Relaxed structures: Fd-3m La2Zr2O7(110) on P2/c InNbO4(110)

1 cell of La2Zr2O7(110) on 2 of InNbO4(110), with [1-10] along [1-10]; the film is strained by −0.9% and −4.6% in the plane and +2.5% along its normal. The learned potential PET-MAD placed the film on the substrate, for up to three pairs of terminations. DFT then relaxed up to 6 Å on each side of the interface, with the rest of the substrate held and the rest of the film rigid, and the same atoms of each slab alone.

The strained slab of Fd-3m La2Zr2O7(110) alone (20 La, 70 O and 20 Zr atoms), relaxed in r2SCAN+rVV10:
110
Lattice="-0.0866 7.5468 0 -10.2926 0 0 0 0 33.6" pbc="T T F"
O -0.133 0.942 6.865
O -0.169 4.353 6.867
La -8.988 6.439 7.064
Zr -9.345 2.656 7.193
O -7.814 1.175 7.432
O -7.834 4.141 7.412
O -6.965 6.437 8.594
La -1.45 0.733 8.894
O -5.694 2.671 8.94
La -1.498 4.565 8.87
O -10.211 6.429 8.926
O -2.64 2.639 9.009
O -9.984 2.658 9.046
Zr -6.652 4.456 9.039
O -3.047 6.414 8.999
Zr -6.612 0.876 9.051
O -5.275 0.474 10.598
O -7.876 1.052 10.571
O -7.921 4.286 10.554
O -5.329 4.825 10.605
Zr -4.014 6.426 10.84
La -3.958 2.658 10.868
Zr -9.201 2.661 10.993
La -9.32 6.432 11.028
O -2.682 0.449 11.3
O -0.122 1.068 11.279
O -0.157 4.232 11.291
O -2.733 4.873 11.308
La -6.556 0.771 12.893
Zr -1.411 0.77 12.893
O -8.33 2.66 12.893
O -5.265 2.664 12.893
O -2.286 2.651 12.894
La -6.599 4.545 12.893
Zr -1.452 4.544 12.891
O -7.935 6.425 12.893
O -4.87 6.424 12.893
O -0.619 6.438 12.891
O -2.679 0.466 14.525
O -0.139 1.076 14.52
O -0.172 4.226 14.519
O -2.734 4.864 14.515
Zr -9.152 2.658 14.846
La -4.003 2.659 14.846
La -9.195 6.432 14.846
Zr -4.047 6.432 14.846
O -5.274 0.455 15.174
O -7.837 1.09 15.176
O -7.868 4.237 15.17
O -5.329 4.855 15.176
Zr -6.555 0.771 16.799
La -1.409 0.771 16.801
O -9.973 2.65 16.801
O -5.722 2.665 16.799
O -2.745 2.651 16.801
Zr -6.601 4.543 16.8
La -1.453 4.544 16.8
O -7.476 6.424 16.802
O -3.227 6.434 16.8
O -0.162 6.438 16.801
O -5.276 0.453 18.427
O -7.837 1.091 18.423
O -7.868 4.24 18.433
O -5.329 4.849 18.427
Zr -9.15 2.658 18.754
La -4.006 2.659 18.753
La -9.193 6.433 18.754
Zr -4.049 6.432 18.753
O -2.678 0.464 19.078
O -0.14 1.081 19.084
O -0.172 4.228 19.082
O -2.734 4.863 19.084
La -6.556 0.771 20.708
Zr -1.411 0.77 20.708
O -8.33 2.66 20.708
O -5.265 2.664 20.709
O -2.286 2.651 20.71
La -6.599 4.545 20.709
Zr -1.452 4.544 20.706
O -7.935 6.425 20.708
O -4.87 6.424 20.709
O -0.619 6.438 20.707
O -2.677 0.446 22.294
O -0.116 1.062 22.312
O -0.153 4.235 22.3
O -2.73 4.881 22.28
Zr -9.204 2.662 22.603
La -9.337 6.431 22.566
La -3.955 2.662 22.736
Zr -4.011 6.426 22.759
O -5.268 0.47 23.005
O -7.868 1.065 23.018
O -7.917 4.277 23.038
O -5.323 4.832 23.003
Zr -6.617 0.879 24.541
O -9.986 2.656 24.541
O -2.628 2.639 24.574
Zr -6.66 4.453 24.556
O -3.04 6.413 24.598
La -1.451 0.729 24.699
O -5.687 2.672 24.655
La -1.503 4.57 24.735
O -10.177 6.426 24.677
O -6.969 6.438 24.995
O -7.818 1.178 26.16
O -7.838 4.135 26.183
Zr -9.346 2.654 26.396
La -8.978 6.445 26.535
O -0.147 0.945 26.729
O -0.187 4.339 26.732
